Relaxed crystal structures

Ba4SiTeSe (I212121), relaxed in r2SCAN+rVV10:
{"group": "I2_12_12_1", "cell": {"a": 10.065, "b": 10.061, "c": 10.255}, "sites": [["Ba", "8d", 0.0608, 0.0682, 0.0785], ["Ba", "8d", 0.3114, 0.3222, 0.3271], ["Te", "4a", 0.3796, 0, 0.25], ["Se", "4b", 0.25, 0.3692, 0], ["Si", "4c", 0, 0.25, 0.3765]]}

Na2Ca2SiTe (R-3m), relaxed in r2SCAN+rVV10:
{"group": "R-3m", "cell": {"a": 5.028, "c": 25.323}, "sites": [["Na", "6c", 0, 0, 0.1215], ["Ca", "6c", 0, 0, 0.3737], ["Si", "3a", 0, 0, 0], ["Te", "3b", 0, 0, 0.5]]}

Sr4SiTeSe (I212121), relaxed in r2SCAN+rVV10:
{"group": "I2_12_12_1", "cell": {"a": 9.555, "b": 9.623, "c": 9.766}, "sites": [["Sr", "8d", 0.0582, 0.0668, 0.0793], ["Sr", "8d", 0.3102, 0.3187, 0.3264], ["Te", "4a", 0.3871, 0, 0.25], ["Se", "4b", 0.25, 0.36, 0], ["Si", "4c", 0, 0.25, 0.3758]]}

Sr4SiTeS (I212121), relaxed in r2SCAN+rVV10:
{"group": "I2_12_12_1", "cell": {"a": 9.459, "b": 9.61, "c": 9.631}, "sites": [["Sr", "8d", 0.053, 0.0687, 0.0775], ["Sr", "8d", 0.3094, 0.319, 0.3217], ["Te", "4a", 0.3851, 0, 0.25], ["S", "4b", 0.25, 0.3591, 0], ["Si", "4c", 0, 0.25, 0.3766]]}

Ca4SiTe2 (I-42d), relaxed in r2SCAN+rVV10:
{"group": "I-42d", "cell": {"a": 9.213, "c": 9.487}, "sites": [["Ca", "16e", 0.9342, 0.1884, 0.2904], ["Si", "4a", 0, 0, 0], ["Te", "8d", 0.6098, 0.25, 0.125]]}

SrCa3SiTe2 (C2), relaxed in r2SCAN+rVV10:
{"group": "I2", "cell": {"a": 9.319, "b": 9.383, "c": 9.633, "beta": 89.8}, "sites": [["Sr", "4c", 0.8184, 0.062, 0.0851], ["Ca", "4c", 0.6844, 0.4382, 0.0805], ["Ca", "4c", 0.0622, 0.3115, 0.335], ["Ca", "4c", 0.4409, 0.1834, 0.3339], ["Te", "4c", 0.1426, -0.0035, 0.2557], ["Si", "4c", 0.7517, 0.2443, 0.3789], ["Te", "2a", 0, 0.3666, 0], ["Te", "2b", 0.5, 0.1435, 0]]}

Li2Ca2SiTe (Pmc21), relaxed in r2SCAN+rVV10:
{"group": "Pmc2_1", "cell": {"a": 4.518, "b": 8.122, "c": 7.48}, "sites": [["Si", "2a", 0, 0.1545, 0.265], ["Te", "2b", 0.5, 0.3527, 0.7284], ["Ca", "2a", 0, 0.4448, 0.0185], ["Ca", "2b", 0.5, 0.049, 0.9931], ["Li", "2a", 0, 0.842, 0.1314], ["Li", "2b", 0.5, 0.6995, 0.8308]]}

Ba2Sr2SiTe2 (I212121), relaxed in r2SCAN+rVV10:
{"group": "I2_12_12_1", "cell": {"a": 9.95, "b": 9.995, "c": 10.25}, "sites": [["Ba", "8d", 0.0696, 0.0638, 0.083], ["Sr", "8d", 0.3117, 0.3148, 0.332], ["Te", "4a", 0.3955, 0, 0.25], ["Te", "4b", 0.25, 0.3734, 0], ["Si", "4c", 0, 0.25, 0.3801]]}

Sr4SiTeSe (I212121), relaxed in r2SCANh:
{"group": "I2_12_12_1", "cell": {"a": 9.611, "b": 9.693, "c": 9.822}, "sites": [["Sr", "8d", 0.0567, 0.0657, 0.0788], ["Sr", "8d", 0.3094, 0.3169, 0.3254], ["Te", "4a", 0.3885, 0, 0.25], ["Se", "4b", 0.25, 0.359, 0], ["Si", "4c", 0, 0.25, 0.3754]]}

Sr4SiTeSe (Cc), relaxed in r2SCAN+rVV10:
{"group": "Cc", "cell": {"a": 9.774, "b": 13.596, "c": 8.367, "beta": 125.98}, "sites": [["Sr", "4a", 0.984, -0.0052, 0.126], ["Sr", "4a", 0.1085, 0.2408, 0.378], ["Sr", "4a", 0.3296, 0.8182, 0.4947], ["Sr", "4a", 0.5651, 0.9404, -0.0035], ["Si", "4a", 0.7455, 0.1275, 0.2458], ["Te", "4a", 0.9399, 0.8059, 0.3857], ["Se", "4a", 0.798, 0.4498, 0.1046]]}

Sr4SiTeSe (Pnma), relaxed in r2SCAN+rVV10:
{"group": "Pnma", "cell": {"a": 13.097, "b": 4.813, "c": 15.286}, "sites": [["Te", "4c", 0.7355, 0.25, 0.6438], ["Si", "4c", 0.4352, 0.25, 0.1227], ["Se", "4c", 0.4008, 0.25, 0.5988], ["Sr", "4c", 0.2267, 0.25, 0.1964], ["Sr", "4c", 0.1352, 0.25, 0.4939], ["Sr", "4c", 0.4896, 0.25, 0.7897], ["Sr", "4c", 0.4346, 0.25, 0.4003]]}
